Relaxed structures from a DFT study of Fe in place of Ti paired with a vacancy of O at the 180° domain wall on (100) in tetragonal BaTiO3

They can include metastable forms and reference structures, such as a clean host or a free molecule. Learned potentials proposed many of the starting structures, and made any amorphous part.

The defect with the wall at one place (Ba36FeO107Ti35, charge +1, net moment 3 μB), relaxed in r2SCAN+rVV10:
179
Lattice="8.3186 0 0 0 7.8106 0 -0.0004 0 35.1627" pbc="T T T"
Ba 4.144 0.02 0.002
Ba 8.301 0.02 0.002
O 2.064 1.972 0.002
O 6.223 1.971 0.002
Ba 4.144 3.924 0.002
Ba 8.301 3.924 0.002
O 2.063 5.877 0.002
O 6.223 5.877 0.002
O 2.115 0.018 1.96
O 6.273 0.019 1.959
O 0.104 1.972 1.964
Ti 1.932 1.972 1.957
O 4.262 1.972 1.964
Ti 6.09 1.972 1.958
O 2.115 3.924 1.96
O 6.273 3.924 1.959
O 0.104 5.877 1.964
Ti 1.932 5.878 1.956
O 4.261 5.877 1.963
Ti 6.09 5.877 1.957
Ba 4.087 0.02 3.913
Ba 8.244 0.02 3.913
O 2.11 1.972 3.922
O 6.269 1.972 3.92
Ba 4.087 3.924 3.913
Ba 8.244 3.924 3.913
O 2.109 5.877 3.923
O 6.268 5.877 3.921
O 2.109 0.019 5.88
O 6.268 0.019 5.877
O 0.105 1.972 5.874
Ti 1.928 1.971 5.859
O 4.262 1.972 5.873
Ti 6.086 1.971 5.864
O 2.109 3.925 5.88
O 6.268 3.925 5.877
O 0.105 5.877 5.873
Ti 1.927 5.877 5.855
O 4.262 5.877 5.874
Ti 6.085 5.877 5.861
Ba 4.089 0.02 7.821
Ba 8.244 0.02 7.821
O 2.114 1.972 7.839
O 6.27 1.971 7.835
Ba 4.089 3.924 7.822
Ba 8.244 3.923 7.821
O 2.109 5.877 7.843
O 6.271 5.877 7.837
O 2.114 0.018 9.8
O 6.27 0.017 9.791
O 0.111 1.972 9.783
Ti 1.935 1.971 9.762
O 4.262 1.972 9.787
Ti 6.086 1.973 9.772
O 2.114 3.927 9.8
O 6.27 3.925 9.791
O 0.109 5.877 9.791
Ti 1.932 5.877 9.756
O 4.262 5.877 9.785
Ti 6.087 5.878 9.767
Ba 4.098 0.014 11.734
Ba 8.246 0.024 11.723
O 6.273 1.97 11.744
Ba 4.098 3.93 11.734
Ba 8.246 3.92 11.723
O 2.12 1.972 11.755
O 2.121 5.877 11.772
O 6.263 5.876 11.755
O 2.123 0.013 13.719
O 6.267 0.018 13.699
O 0.124 1.972 13.699
Ti 1.956 1.972 13.664
O 4.253 1.972 13.695
Ti 6.082 1.975 13.683
O 2.123 3.931 13.719
O 6.267 3.922 13.699
O 0.107 5.877 13.669
Ti 1.927 5.878 13.663
O 4.273 5.877 13.748
Ti 6.107 5.88 13.684
Ba 4.077 0.02 15.644
Ba 8.275 0.036 15.602
O 6.277 1.97 15.636
Ba 4.076 3.926 15.645
Ba 8.276 3.907 15.602
O 2.135 1.973 15.663
O 1.997 5.878 15.738
O 6.394 5.875 15.666
O 6.366 0.004 17.58
O 0.095 1.971 17.58
Ti 1.903 1.966 17.58
O 4.286 1.972 17.58
Ti 6.125 1.974 17.579
O 6.363 3.936 17.58
O 1.994 3.998 17.58
Fe 1.979 5.874 17.58
O 4.33 5.88 17.579
Ti 6.064 5.879 17.58
O 1.997 7.761 17.58
O 1.993 5.878 19.421
Ba 4.074 0.019 19.517
O 2.132 1.972 19.497
O 6.272 1.971 19.525
Ba 4.074 3.926 19.515
O 6.388 5.876 19.495
Ba 8.272 0.036 19.559
Ba 8.273 3.906 19.558
O 2.122 0.013 21.445
O 2.122 3.93 21.445
O 4.267 5.877 21.411
O 6.266 0.019 21.466
O 0.118 1.972 21.457
Ti 1.956 1.973 21.496
O 4.245 1.972 21.463
Ti 6.079 1.973 21.477
O 6.267 3.923 21.466
O 0.1 5.877 21.488
Ti 1.926 5.878 21.499
Ti 6.105 5.878 21.477
Ba 4.144 0.014 23.432
Ba 8.293 0.026 23.437
O 2.067 1.971 23.409
O 6.219 1.971 23.419
Ba 4.144 3.93 23.432
Ba 8.293 3.919 23.437
O 2.071 5.877 23.391
O 6.211 5.876 23.409
O 2.008 0.017 25.363
O 6.168 0.017 25.372
Ti 2.195 1.973 25.405
O 4.022 1.972 25.383
Ti 6.349 1.973 25.395
O 8.18 1.972 25.386
O 2.008 3.925 25.363
O 6.168 3.926 25.372
Ti 2.19 5.878 25.413
O 4.018 5.877 25.384
Ti 6.352 5.878 25.399
O 8.182 5.877 25.377
Ba 0.037 0.021 27.344
Ba 4.201 0.02 27.346
O 2.017 1.971 27.327
O 6.173 1.971 27.334
Ba 0.037 3.923 27.344
Ba 4.201 3.924 27.346
O 2.015 5.877 27.324
O 6.177 5.877 27.331
O 2.017 0.018 29.286
O 6.177 0.018 29.29
Ti 2.199 1.972 29.308
O 4.021 1.972 29.295
Ti 6.359 1.972 29.303
O 8.183 1.972 29.293
O 2.017 3.925 29.286
O 6.177 3.925 29.29
Ti 2.199 5.878 29.313
O 4.021 5.877 29.294
Ti 6.361 5.878 29.305
O 8.184 5.877 29.294
O 2.017 1.972 31.245
O 6.177 1.971 31.247
O 2.017 5.877 31.244
O 6.177 5.877 31.247
Ba 0.039 0.02 31.254
Ba 4.202 0.02 31.255
Ba 0.039 3.924 31.254
Ba 4.202 3.924 31.255
O 2.012 0.019 33.208
O 6.172 0.018 33.209
Ti 2.195 1.972 33.211
O 4.022 1.972 33.204
Ti 6.355 1.972 33.209
O 8.184 1.972 33.204
O 2.012 3.925 33.208
O 6.172 3.924 33.209
Ti 2.195 5.877 33.212
O 4.022 5.877 33.204
Ti 6.356 5.878 33.21
O 8.184 5.877 33.204
